Relaxed structures from a DFT study of these cases:
- the reaction C3H9Si* + H2 → C3H10Si + H* at a full inhibitor layer of (dimethylamino)trimethylsilane (bound by SiMe3(NMe2) + H* → SiC3H9* + C2H7N; 2.7 per nm²) on amorphous WO3 with 4.1 OH per nm² (a model of tungsten's native oxide)
- H2 adsorbed on a full inhibitor layer of (dimethylamino)trimethylsilane (bound by SiMe3(NMe2) + H* → SiC3H9* + C2H7N; 2.7 per nm²) on amorphous WO3 with 4.1 OH per nm² (a model of tungsten's native oxide)
- the reaction C3H9OSi* + H2 → C3H10OSi + H* at a full inhibitor layer of (dimethylamino)trimethylsilane (bound by SiMe3(NMe2) + H* → SiC3H9* + C2H7N; 2.7 per nm²) on amorphous WO3 with 4.1 OH per nm² (a model of tungsten's native oxide)

They can include metastable forms and reference structures, such as a clean host or a free molecule. Learned potentials proposed many of the starting structures, and made any amorphous part.

A slab (C12H38O75Si4W24), relaxed in r2SCAN+rVV10 with the first 41 atoms held:
153
Lattice="13 0 0 -6.5 11.2583 0 0 0 30" pbc="T T F"
O 9.265 6.312 6
O 4.03 7.802 6.834
O 5.083 1.396 6.901
O 6.802 7.093 6.995
W 8.525 6.497 7.505
O 9.619 2.319 7.848
W 5.19 7.299 7.954
O -4.59 11.031 8.09
O 8.461 4.839 8.161
O -3.351 7.589 8.39
W 5.209 1.922 8.495
O -0.436 8.037 8.541
O 4.078 3.421 8.591
O 6.772 2.964 8.651
O 0 2.267 8.779
O 4.562 5.848 8.786
O 1.914 5.646 9.039
W 8.707 3.062 9.056
O 5.324 8.605 9.173
O 6.236 0.538 9.312
O -2.498 9.727 9.434
O 3.776 1.086 9.534
O 7.17 6.813 9.628
W -1.751 8.041 9.59
W 3.143 4.679 9.686
W -3.952 10.958 9.659
O -5.116 9.355 10.006
O -2.032 6.262 10.066
O 8.383 1.628 10.191
O 9.856 3.882 10.182
O 2.038 3.284 10.321
W 0.402 2.379 10.408
O 1.269 0.734 10.642
W 6.707 8.163 10.662
O -0.513 4.042 10.75
W 7.045 0.512 11.014
O 11.819 1.503 11.228
O 2.555 7.682 11.188
O 1.342 10.29 11.179
O 3.686 5.254 11.291
O -0.996 8.367 11.286
O 5.709 9.841 11.389
W -1.947 4.921 11.46
O 5.273 7.295 11.622
O 5.379 0.151 11.753
O -3.502 10.385 11.791
O 9.205 5.712 11.977
W 11.588 0.002 12.219
O 7.729 7.908 12.206
W 3.578 7.051 12.375
O 7.239 1.673 12.493
O -1.018 6.092 12.45
O 3.233 1.671 12.615
O 3.429 11.028 12.663
O 10.605 3.746 12.8
W 3.894 0.142 12.945
O 0.591 2.824 12.873
W -0.776 8.135 13.189
W 8.729 6.774 13.33
O -2.734 7.695 13.293
O 0.998 8.759 13.28
O 2.297 6.038 13.423
O 3.606 8.481 13.553
O -1.396 9.668 13.737
O 12.484 0.116 13.756
O 7.172 5.932 13.991
O 4.558 5.863 14.052
O 5.314 0.947 14.219
W 6.805 1.932 14.322
O 6.093 3.523 14.266
W 2.269 9.722 14.35
O 7.942 0.035 14.423
O 8.644 2.844 14.381
O 9.63 5.473 14.547
O -3.671 10.898 14.549
W 0.731 3.208 14.566
O 2.634 3.405 14.638
W 10.131 3.746 14.77
O -0.981 3.941 14.844
O -0.522 7.206 14.781
H -0.063 6.345 14.931
O -4.647 8.095 14.917
W 2.945 5.249 15.04
O 10.817 1.771 15.152
O 3.996 10.426 15.34
O 1.052 4.973 15.394
W 5.983 5.503 15.393
O 0.419 1.737 15.55
W -4.571 9.73 15.612
W 11.769 0.376 15.666
O 1.801 9.039 15.829
O 6.753 10.314 15.949
O 4.391 4.628 16.092
O 7.01 1.857 16.208
O 5.976 6.978 16.242
O 2.747 6.609 16.257
H -0.439 10.111 16.389
H 7.193 3.589 16.53
O 9.944 3.862 16.604
O 7.101 4.566 16.563
H -1.806 11.205 16.618
H -2.389 6.908 16.685
O -3.791 9.627 17.125
C -0.91 10.801 17.093
H 8.95 6.73 17.266
H 0.046 7.25 17.327
O 11.75 0.562 17.494
H -0.276 4.857 17.511
C -3.001 6.573 17.526
H 2.288 10.876 17.547
Si 6.708 0.933 17.574
H 3.736 9.033 17.721
Si 2.449 6.936 17.883
H 1.958 0.755 17.975
Si -2.698 4.799 17.952
H -1.237 10.226 17.962
C 0.713 7.559 18.133
C 8.357 0.363 18.219
H 1.164 2.321 18.187
H 0.704 8.649 18.152
H 9.059 1.197 18.291
H 4.936 2.482 18.293
H -0.761 3.341 18.263
C -0.908 4.421 18.287
H 2.054 4.54 18.412
H -2.769 7.217 18.379
H 4.713 7.735 18.405
C 3.718 8.181 18.403
H 6.718 9.313 18.399
C 1.293 1.331 18.623
H 3.746 4.975 18.671
C 5.845 2.087 18.755
C 2.718 5.323 18.783
Si 12.689 0.432 18.906
H 6.471 2.934 19.039
H 8.156 4.527 19.101
H 0.304 7.19 19.077
H 1.763 11.165 19.208
C 9.186 4.248 19.332
H -0.567 4.791 19.256
C 6.528 9.907 19.294
H 3.495 8.551 19.408
H 9.223 3.17 19.499
H 1.803 1.452 19.584
H 5.556 1.562 19.67
H 5.705 9.446 19.838
H 2.513 5.448 19.85
H -5.575 9.855 19.917
H 11.488 2.261 20.112
H 10.694 0.696 20.322
C 11.664 1.195 20.256
H 9.467 4.74 20.267
H 12.171 1.066 21.215

A slab (C12H40O75Si4W24), relaxed in r2SCAN+rVV10 with the first 41 atoms held:
155
Lattice="13 0 0 -6.5 11.2583 0 0 0 30" pbc="T T F"
O 9.265 6.312 6
O 4.03 7.802 6.834
O 5.083 1.396 6.901
O 6.802 7.093 6.995
W 8.525 6.497 7.505
O 9.619 2.319 7.848
W 5.19 7.299 7.954
O -4.59 11.031 8.09
O 8.461 4.839 8.161
O -3.351 7.589 8.39
W 5.209 1.922 8.495
O -0.436 8.037 8.541
O 4.078 3.421 8.591
O 6.772 2.964 8.651
O 0 2.267 8.779
O 4.562 5.848 8.786
O 1.914 5.646 9.039
W 8.707 3.062 9.056
O 5.324 8.605 9.173
O 6.236 0.538 9.312
O -2.498 9.727 9.434
O 3.776 1.086 9.534
O 7.17 6.813 9.628
W -1.751 8.041 9.59
W 3.143 4.679 9.686
W -3.952 10.958 9.659
O -5.116 9.355 10.006
O -2.032 6.262 10.066
O 8.383 1.628 10.191
O 9.856 3.882 10.182
O 2.038 3.284 10.321
W 0.402 2.379 10.408
O 1.269 0.734 10.642
W 6.707 8.163 10.662
O -0.513 4.042 10.75
W 7.045 0.512 11.014
O 11.819 1.503 11.228
O 2.555 7.682 11.188
O 1.342 10.29 11.179
O 3.686 5.254 11.291
O -0.996 8.367 11.286
O 5.71 9.841 11.389
W -1.947 4.921 11.461
O 5.273 7.296 11.624
O 5.379 0.15 11.753
O -3.503 10.385 11.791
O 9.205 5.711 11.977
W 11.588 0.001 12.22
O 7.729 7.908 12.205
W 3.578 7.052 12.376
O 7.239 1.674 12.492
O -1.018 6.093 12.451
O 3.234 1.67 12.619
O 3.429 11.028 12.662
O 10.605 3.746 12.8
W 3.895 0.14 12.946
O 0.592 2.824 12.878
W -0.775 8.135 13.19
W 8.729 6.773 13.33
O -2.734 7.695 13.294
O 0.997 8.759 13.281
O 2.296 6.038 13.422
O 3.604 8.481 13.555
O -1.397 9.667 13.738
O 12.483 0.115 13.757
O 7.171 5.931 13.99
O 4.557 5.863 14.051
O 5.316 0.947 14.219
W 6.804 1.935 14.321
O 6.09 3.526 14.264
O 7.943 0.038 14.424
O 8.643 2.845 14.381
W 2.268 9.724 14.353
O 9.63 5.472 14.55
W 0.731 3.208 14.57
O 2.634 3.407 14.643
O -3.671 10.895 14.55
W 10.13 3.746 14.772
O -0.981 3.941 14.845
O -0.522 7.206 14.781
H -0.064 6.344 14.932
O -4.649 8.092 14.916
W 2.942 5.252 15.042
O 10.816 1.77 15.153
O 3.994 10.425 15.344
O 1.051 4.976 15.395
W 5.981 5.502 15.391
O 0.419 1.736 15.552
W -4.571 9.726 15.612
W 11.769 0.375 15.667
O 1.793 9.044 15.831
O 6.753 10.312 15.948
O 4.389 4.631 16.093
O 7.005 1.862 16.207
O 5.977 6.976 16.244
O 2.746 6.615 16.253
H -0.443 10.123 16.393
H 7.189 3.589 16.533
O 9.948 3.857 16.605
O 7.097 4.567 16.564
H -1.818 11.207 16.617
H -2.405 6.902 16.726
O -3.791 9.619 17.124
C -0.921 10.81 17.094
H 8.937 6.697 17.309
H 0.041 7.244 17.314
O 11.756 0.561 17.495
H -0.259 4.867 17.498
Si 6.691 0.947 17.577
C -3.01 6.551 17.565
H 2.264 10.893 17.555
H 3.668 9.096 17.691
Si 2.448 6.963 17.877
H 1.972 0.745 17.951
Si -2.679 4.774 17.964
H -1.246 10.234 17.964
C 0.699 7.552 18.127
C 8.337 0.38 18.228
H 1.189 2.313 18.188
H -0.729 3.329 18.219
H 0.673 8.641 18.159
H 9.04 1.214 18.295
H 4.909 2.497 18.268
C -0.882 4.409 18.268
H 4.696 7.824 18.348
H 2.103 4.567 18.443
H -2.785 7.189 18.424
C 3.691 8.243 18.37
H 6.723 9.302 18.386
C 1.315 1.317 18.61
C 5.815 2.108 18.743
H 3.79 5.039 18.683
C 2.756 5.369 18.798
H 6.589 6.327 18.772
Si 12.708 0.424 18.899
H 6.435 2.96 19.025
H 8.193 4.374 19.109
H 0.292 7.163 19.064
H -0.537 4.758 19.244
H 1.747 11.183 19.218
C 9.238 4.177 19.349
C 6.539 9.897 19.281
H 3.481 8.604 19.382
H 9.355 3.109 19.542
H 6.582 6.388 19.514
H 1.833 1.422 19.568
H 5.519 1.589 19.659
H 5.717 9.437 19.828
H 2.556 5.505 19.865
H -5.56 9.838 19.9
H 11.56 2.265 20.134
H 10.716 0.722 20.315
C 11.701 1.192 20.26
H 9.474 4.711 20.274
H 12.201 1.029 21.218

A slab (C12H40O75Si4W24), relaxed in r2SCAN+rVV10 with the first 41 atoms held:
155
Lattice="13 0 0 -6.5 11.2583 0 0 0 30" pbc="T T F"
O 9.265 6.312 6
O 4.03 7.802 6.834
O 5.083 1.396 6.901
O 6.802 7.093 6.995
W 8.525 6.497 7.505
O 9.619 2.319 7.848
W 5.19 7.299 7.954
O -4.59 11.031 8.09
O 8.461 4.839 8.161
O -3.351 7.589 8.39
W 5.209 1.922 8.495
O -0.436 8.037 8.541
O 4.078 3.421 8.591
O 6.772 2.964 8.651
O 0 2.267 8.779
O 4.562 5.848 8.786
O 1.914 5.646 9.039
W 8.707 3.062 9.056
O 5.324 8.605 9.173
O 6.236 0.538 9.312
O -2.498 9.727 9.434
O 3.776 1.086 9.534
O 7.17 6.813 9.628
W -1.751 8.041 9.59
W 3.143 4.679 9.686
W -3.952 10.958 9.659
O -5.116 9.355 10.006
O -2.032 6.262 10.066
O 8.383 1.628 10.191
O 9.856 3.882 10.182
O 2.038 3.284 10.321
W 0.402 2.379 10.408
O 1.269 0.734 10.642
W 6.707 8.163 10.662
O -0.513 4.042 10.75
W 7.045 0.512 11.014
O 11.819 1.503 11.228
O 2.555 7.682 11.188
O 1.342 10.29 11.179
O 3.686 5.254 11.291
O -0.996 8.367 11.286
O 5.708 9.841 11.391
W -1.948 4.921 11.461
O 5.275 7.293 11.62
O 5.378 0.15 11.749
O -3.502 10.381 11.786
O 9.207 5.717 11.979
W 11.59 0.003 12.223
O 7.73 7.911 12.208
W 3.581 7.053 12.373
O 7.245 1.66 12.501
O -1.018 6.092 12.451
O 3.232 1.667 12.61
O 3.43 11.033 12.667
O 10.6 3.746 12.801
W 3.894 0.138 12.94
O 0.578 2.815 12.873
W -0.771 8.134 13.189
W 8.729 6.778 13.333
O -2.731 7.694 13.301
O 1.001 8.76 13.28
O 2.291 6.053 13.424
O 3.615 8.486 13.547
O -1.392 9.667 13.734
O 12.486 0.116 13.76
O 4.557 5.862 14.043
O 7.172 5.931 13.99
O 5.312 0.941 14.218
W 6.805 1.922 14.33
O 6.096 3.515 14.267
O 7.944 0.028 14.44
O 8.643 2.835 14.39
W 2.277 9.718 14.351
O 9.625 5.469 14.549
O -3.675 10.89 14.538
W 0.725 3.209 14.564
O 2.629 3.419 14.591
W 10.128 3.744 14.773
O -0.983 3.946 14.841
O -0.515 7.208 14.782
H -0.062 6.344 14.935
O -4.646 8.096 14.926
W 2.942 5.25 15.031
O 10.823 1.771 15.159
O 4.003 10.424 15.341
O 1.054 4.966 15.403
W 5.98 5.498 15.386
O 0.426 1.742 15.557
W -4.565 9.733 15.617
W 11.773 0.375 15.674
O 1.82 9.021 15.827
O 6.76 10.319 15.96
O 4.387 4.616 16.074
O 6.994 1.846 16.217
O 5.967 6.972 16.238
H 3.602 2.045 16.259
O 2.749 6.597 16.263
H 7.175 3.583 16.539
H -0.299 10.015 16.463
O 9.947 3.861 16.607
O 7.091 4.562 16.564
H -1.699 11.081 16.573
H -2.356 6.899 16.687
H 3.411 1.648 16.859
O -3.774 9.641 17.125
C -0.82 10.724 17.108
H 8.981 6.738 17.267
H 0.041 7.201 17.354
O 11.74 0.553 17.502
H -0.268 4.803 17.524
C -2.971 6.571 17.528
H 2.373 10.881 17.481
Si 6.761 0.891 17.578
H 3.71 8.988 17.809
Si 2.446 6.876 17.897
Si -2.691 4.793 17.957
H -1.175 10.183 17.989
H 1.16 2.207 18.147
C 8.441 0.354 18.166
H 1.953 0.631 18.244
H 9.125 1.203 18.229
C 0.716 7.509 18.154
H 0.717 8.598 18.168
H -0.777 3.308 18.305
C -0.91 4.39 18.306
H 5.022 2.433 18.424
H 2.045 4.465 18.369
H -2.734 7.214 18.38
H 4.712 7.67 18.417
H 6.689 9.301 18.439
C 3.713 8.105 18.452
H 3.737 4.894 18.641
C 1.235 1.292 18.733
C 5.943 2.006 18.827
C 2.708 5.241 18.758
Si 12.616 0.406 18.951
H 6.596 2.83 19.12
H 8.151 4.558 19.093
H 0.312 7.147 19.103
H 1.88 11.148 19.154
C 9.175 4.26 19.329
H -0.568 4.775 19.269
C 6.453 9.88 19.333
H 9.19 3.181 19.493
H 3.502 8.426 19.476
H 5.689 1.445 19.731
H 1.644 1.552 19.714
H 2.5 5.343 19.827
H 5.62 9.399 19.84
H -5.672 9.837 19.989
H 11.377 2.226 20.129
H 10.576 0.66 20.313
C 11.547 1.159 20.272
H 9.459 4.745 20.267
H 12.031 1.025 21.243

A slab (C12H38O75Si4W24), relaxed in r2SCAN+rVV10 with the first 41 atoms held:
153
Lattice="13 0 0 -6.5 11.2583 0 0 0 30" pbc="T T F"
O 9.265 6.312 6
O 4.03 7.802 6.834
O 5.083 1.396 6.901
O 6.802 7.093 6.995
W 8.525 6.497 7.505
O 9.619 2.319 7.848
W 5.19 7.299 7.954
O -4.59 11.031 8.09
O 8.461 4.839 8.161
O -3.351 7.589 8.39
W 5.209 1.922 8.495
O -0.436 8.037 8.541
O 4.078 3.421 8.591
O 6.772 2.964 8.651
O 0 2.267 8.779
O 4.562 5.848 8.786
O 1.914 5.646 9.039
W 8.707 3.062 9.056
O 5.324 8.605 9.173
O 6.236 0.538 9.312
O -2.498 9.727 9.434
O 3.776 1.086 9.534
O 7.17 6.813 9.628
W -1.751 8.041 9.59
W 3.143 4.679 9.686
W -3.952 10.958 9.659
O -5.116 9.355 10.006
O -2.032 6.262 10.066
O 8.383 1.628 10.191
O 9.856 3.882 10.182
O 2.038 3.284 10.321
W 0.402 2.379 10.408
O 1.269 0.734 10.642
W 6.707 8.163 10.662
O -0.513 4.042 10.75
W 7.045 0.512 11.014
O 11.819 1.503 11.228
O 2.555 7.682 11.188
O 1.342 10.29 11.179
O 3.686 5.254 11.291
O -0.996 8.367 11.286
O 5.71 9.841 11.389
W -1.947 4.922 11.461
O 5.273 7.295 11.623
O 5.379 0.15 11.753
O -3.503 10.386 11.791
O 9.206 5.711 11.978
W 11.587 0.001 12.219
O 7.73 7.909 12.205
W 3.578 7.051 12.376
O 7.239 1.672 12.493
O -1.017 6.093 12.45
O 3.235 1.672 12.617
O 3.428 11.028 12.661
O 10.607 3.747 12.803
W 3.895 0.142 12.945
O 0.591 2.825 12.881
W -0.774 8.135 13.19
W 8.729 6.775 13.331
O -2.733 7.695 13.294
O 0.998 8.76 13.279
O 2.296 6.037 13.424
O 3.606 8.481 13.553
O -1.396 9.668 13.737
O 12.482 0.118 13.756
O 7.171 5.933 13.991
O 4.557 5.863 14.052
O 5.315 0.947 14.22
W 6.805 1.933 14.322
O 6.092 3.524 14.266
O 7.943 0.036 14.424
O 8.644 2.844 14.38
W 2.27 9.723 14.352
O 9.629 5.472 14.549
O -3.671 10.899 14.549
W 0.73 3.208 14.574
O 2.634 3.406 14.644
W 10.13 3.746 14.772
O -0.981 3.941 14.849
O -0.52 7.208 14.782
H -0.061 6.347 14.936
O -4.645 8.094 14.917
W 2.944 5.25 15.042
O 10.815 1.77 15.158
O 3.994 10.424 15.339
O 1.052 4.975 15.398
W 5.982 5.505 15.393
O 0.417 1.735 15.556
W -4.57 9.73 15.612
W 11.768 0.375 15.667
O 1.798 9.039 15.829
O 6.753 10.312 15.945
O 4.392 4.629 16.092
O 7.011 1.86 16.208
O 5.975 6.98 16.242
O 2.748 6.61 16.259
H -0.444 10.118 16.398
H 7.193 3.59 16.529
O 9.942 3.862 16.606
O 7.101 4.568 16.562
H -1.811 11.21 16.63
H -2.367 6.903 16.681
O -3.791 9.628 17.125
C -0.912 10.809 17.101
H 8.969 6.736 17.255
H 0.025 7.135 17.396
O 11.749 0.551 17.495
H -0.275 4.781 17.508
C -2.984 6.575 17.521
Si 6.708 0.942 17.577
H 2.281 10.876 17.558
H 3.726 9.033 17.724
Si 2.452 6.929 17.888
H 1.947 0.772 17.965
Si -2.699 4.799 17.954
H -1.235 10.236 17.974
C 0.711 7.533 18.145
H 0.67 8.619 18.071
C 8.356 0.371 18.223
H 1.142 2.324 18.232
H 9.062 1.203 18.283
H 4.947 2.51 18.281
H -0.796 3.318 18.341
C -0.917 4.401 18.306
H 2.076 4.527 18.411
H -2.753 7.221 18.372
H 4.708 7.74 18.41
C 3.712 8.182 18.408
H 6.653 9.28 18.353
C 1.283 1.322 18.636
H 3.765 4.975 18.667
C 5.844 2.1 18.754
C 2.734 5.316 18.783
Si 12.689 0.402 18.905
H 6.477 2.938 19.051
H 8.149 4.558 19.102
H 0.349 7.235 19.133
H 1.764 11.184 19.217
C 9.175 4.263 19.331
H -0.568 4.816 19.254
C 6.544 9.873 19.261
H 3.488 8.554 19.412
H 9.196 3.184 19.497
H 1.801 1.416 19.596
H 5.537 1.573 19.661
H -5.511 9.808 19.807
H 2.53 5.435 19.85
H 5.763 9.418 19.868
H 11.466 2.199 20.142
H 10.692 0.621 20.324
C 11.655 1.133 20.267
H 9.463 4.75 20.267
H 12.163 0.993 21.225

A slab (C9H30O75Si3W24), relaxed in r2SCAN+rVV10 with the first 41 atoms held:
141
Lattice="13 0 0 -6.5 11.2583 0 0 0 30" pbc="T T F"
O 9.265 6.312 6
O 4.03 7.802 6.834
O 5.083 1.396 6.901
O 6.802 7.093 6.995
W 8.525 6.497 7.505
O 9.619 2.319 7.848
W 5.19 7.299 7.954
O -4.59 11.031 8.09
O 8.461 4.839 8.161
O -3.351 7.589 8.39
W 5.209 1.922 8.495
O -0.436 8.037 8.541
O 4.078 3.421 8.591
O 6.772 2.964 8.651
O 0 2.267 8.779
O 4.562 5.848 8.786
O 1.914 5.646 9.039
W 8.707 3.062 9.056
O 5.324 8.605 9.173
O 6.236 0.538 9.312
O -2.498 9.727 9.434
O 3.776 1.086 9.534
O 7.17 6.813 9.628
W -1.751 8.041 9.59
W 3.143 4.679 9.686
W -3.952 10.958 9.659
O -5.116 9.355 10.006
O -2.032 6.262 10.066
O 8.383 1.628 10.191
O 9.856 3.882 10.182
O 2.038 3.284 10.321
W 0.402 2.379 10.408
O 1.269 0.734 10.642
W 6.707 8.163 10.662
O -0.513 4.042 10.75
W 7.045 0.512 11.014
O 11.819 1.503 11.228
O 2.555 7.682 11.188
O 1.342 10.29 11.179
O 3.686 5.254 11.291
O -0.996 8.367 11.286
O 5.704 9.842 11.374
W -1.944 4.926 11.46
O 5.273 7.295 11.625
O 5.377 0.164 11.755
O -3.498 10.384 11.792
O 9.214 5.717 11.986
O 7.732 7.9 12.201
W 5.097 11.256 12.221
W 3.579 7.052 12.376
O 7.256 1.671 12.492
O -1.017 6.099 12.452
O 3.217 1.66 12.64
O 3.439 11.024 12.667
O 10.614 3.755 12.802
O 0.576 2.869 12.897
W 3.892 0.133 12.957
W -0.771 8.133 13.194
W 8.729 6.777 13.339
O -2.735 7.695 13.324
O 1 8.767 13.267
O 2.313 6.038 13.439
O 3.609 8.483 13.553
O 12.513 0.077 13.749
O -1.394 9.671 13.73
O 7.179 5.911 13.992
O 4.575 5.867 14.068
O 5.322 0.943 14.212
O 6.09 3.516 14.248
W 6.814 1.929 14.313
W 2.267 9.721 14.345
O 7.947 0.039 14.429
O 8.637 2.875 14.391
W 0.742 3.232 14.589
O 9.624 5.471 14.565
O -3.683 10.882 14.561
O 2.641 3.407 14.657
W 10.15 3.75 14.774
O -0.502 7.228 14.785
O -0.98 3.965 14.902
O 8.281 8.124 14.883
O 10.835 1.776 15.009
H -0.053 6.372 14.988
W 2.967 5.253 15.06
O 3.986 10.438 15.344
O 1.078 5 15.416
W 6.003 5.468 15.393
O 0.424 1.745 15.54
W 11.755 0.398 15.644
W -4.612 9.736 15.625
O 1.791 9.024 15.815
O 6.731 10.368 16.023
O 4.421 4.587 16.087
O 6.984 1.858 16.206
O 2.841 6.604 16.291
O 6.013 6.928 16.265
H -0.5 10.138 16.388
H 7.098 3.511 16.508
O 9.929 3.828 16.643
O 7.142 4.499 16.556
H -1.87 11.222 16.631
H 9.079 4.189 16.955
O -3.801 9.569 17.113
C -0.969 10.822 17.099
O 11.622 0.741 17.432
H 2.228 10.888 17.485
Si 6.665 0.94 17.575
H 0.481 8.087 17.682
H 3.572 9.241 17.664
Si 2.662 6.953 17.935
H 1.313 2.404 17.968
H -0.129 3.433 18.031
H 0.277 6.359 17.971
H -1.283 10.241 17.97
C 8.306 0.345 18.192
H 4.813 8.095 18.172
H 9.004 1.178 18.288
H 4.96 2.564 18.318
C 0.857 7.241 18.256
C 3.772 8.392 18.315
C 0.433 2.658 18.561
H 2.678 4.557 18.596
H 4.302 5.245 18.68
H -5.335 10.72 18.743
C 5.86 2.13 18.761
Si -0.629 1.169 18.892
C 3.247 5.449 18.868
H 6.528 2.955 19.024
H 1.724 11.106 19.162
H 0.681 7.43 19.318
H 3.637 8.714 19.352
C -6.151 10.949 19.431
H 0.774 3.081 19.51
H 6.211 10.065 19.5
H 5.572 1.626 19.687
H 10.422 2.425 19.756
H 3.117 5.61 19.942
C 11.031 1.589 20.104
H 10.373 0.741 20.297
H -5.713 11.128 20.417
H 11.49 1.882 21.052

A slab (C12H40O75Si4W24), relaxed in r2SCAN+rVV10 with the first 41 atoms held:
155
Lattice="13 0 0 -6.5 11.2583 0 0 0 30" pbc="T T F"
O 9.265 6.312 6
O 4.03 7.802 6.834
O 5.083 1.396 6.901
O 6.802 7.093 6.995
W 8.525 6.497 7.505
O 9.619 2.319 7.848
W 5.19 7.299 7.954
O -4.59 11.031 8.09
O 8.461 4.839 8.161
O -3.351 7.589 8.39
W 5.209 1.922 8.495
O -0.436 8.037 8.541
O 4.078 3.421 8.591
O 6.772 2.964 8.651
O 0 2.267 8.779
O 4.562 5.848 8.786
O 1.914 5.646 9.039
W 8.707 3.062 9.056
O 5.324 8.605 9.173
O 6.236 0.538 9.312
O -2.498 9.727 9.434
O 3.776 1.086 9.534
O 7.17 6.813 9.628
W -1.751 8.041 9.59
W 3.143 4.679 9.686
W -3.952 10.958 9.659
O -5.116 9.355 10.006
O -2.032 6.262 10.066
O 8.383 1.628 10.191
O 9.856 3.882 10.182
O 2.038 3.284 10.321
W 0.402 2.379 10.408
O 1.269 0.734 10.642
W 6.707 8.163 10.662
O -0.513 4.042 10.75
W 7.045 0.512 11.014
O 11.819 1.503 11.228
O 2.555 7.682 11.188
O 1.342 10.29 11.179
O 3.686 5.254 11.291
O -0.996 8.367 11.286
O 5.709 9.84 11.392
W -1.948 4.92 11.461
O 5.275 7.292 11.62
O 5.377 0.149 11.749
O -3.503 10.38 11.786
O 9.205 5.716 11.979
W 11.589 0.003 12.223
O 7.729 7.91 12.208
W 3.581 7.053 12.373
O 7.243 1.66 12.501
O -1.019 6.092 12.451
O 3.231 1.666 12.611
O 3.43 11.033 12.667
O 10.6 3.746 12.8
W 3.894 0.137 12.939
O 0.577 2.815 12.873
W -0.772 8.133 13.189
W 8.729 6.777 13.333
O -2.733 7.695 13.301
O 1.001 8.759 13.281
O 2.29 6.053 13.423
O 3.615 8.486 13.547
O -1.393 9.666 13.734
O 12.485 0.116 13.76
O 4.557 5.863 14.043
O 7.171 5.931 13.991
O 5.311 0.941 14.218
W 6.804 1.922 14.33
O 6.094 3.514 14.268
O 7.944 0.028 14.44
O 8.643 2.835 14.389
W 2.276 9.718 14.351
O 9.625 5.469 14.549
O -3.674 10.889 14.538
W 0.724 3.208 14.564
O 2.628 3.419 14.59
W 10.127 3.744 14.773
O -0.984 3.945 14.841
O -0.517 7.207 14.783
H -0.064 6.344 14.936
O -4.647 8.095 14.926
W 2.94 5.25 15.03
O 10.822 1.771 15.16
O 4.002 10.425 15.342
O 1.053 4.965 15.403
W 5.979 5.499 15.387
O 0.426 1.742 15.558
W -4.566 9.732 15.616
W 11.773 0.375 15.674
O 1.82 9.021 15.827
O 6.76 10.32 15.959
O 4.385 4.617 16.074
O 6.993 1.846 16.217
O 5.966 6.972 16.239
H 3.614 2.033 16.253
O 2.747 6.597 16.262
H 7.173 3.583 16.541
H -0.302 10.015 16.453
O 9.943 3.861 16.606
O 7.088 4.562 16.566
H -1.703 11.079 16.571
H -2.365 6.901 16.696
H 3.398 1.66 16.859
O -3.776 9.641 17.125
C -0.822 10.721 17.102
H 8.971 6.733 17.274
H 0.032 7.191 17.354
O 11.74 0.553 17.502
H -0.272 4.812 17.528
C -2.981 6.569 17.536
H 2.376 10.891 17.47
Si 6.758 0.887 17.576
H 3.71 8.979 17.806
Si 2.439 6.873 17.896
Si -2.696 4.79 17.96
H -1.174 10.175 17.981
C 0.709 7.506 18.149
C 8.437 0.35 18.165
H 1.938 0.627 18.192
H 9.117 1.201 18.246
H 1.163 2.215 18.17
H 0.709 8.596 18.154
H -0.778 3.307 18.292
C -0.913 4.39 18.305
H 2.054 4.456 18.342
H 5.02 2.433 18.416
H -2.747 7.21 18.39
H 4.702 7.664 18.434
H 6.679 9.294 18.43
C 3.704 8.102 18.456
C 1.242 1.28 18.722
H 3.733 4.901 18.658
C 5.934 1.998 18.826
C 2.699 5.236 18.754
Si 12.62 0.401 18.949
H 6.588 2.817 19.131
H 8.147 4.538 19.094
H 0.307 7.152 19.102
H 1.874 11.125 19.145
C 9.173 4.248 19.33
H -0.572 4.766 19.272
C 6.452 9.873 19.326
H 9.197 3.169 19.494
H 3.484 8.431 19.476
H 5.667 1.433 19.723
H 1.682 1.499 19.699
H 2.463 5.326 19.818
H 5.619 9.394 19.838
H -5.67 9.824 19.976
H 11.383 2.223 20.124
H 10.59 0.655 20.325
C 11.558 1.158 20.274
H 9.453 4.734 20.269
H 12.051 1.033 21.242
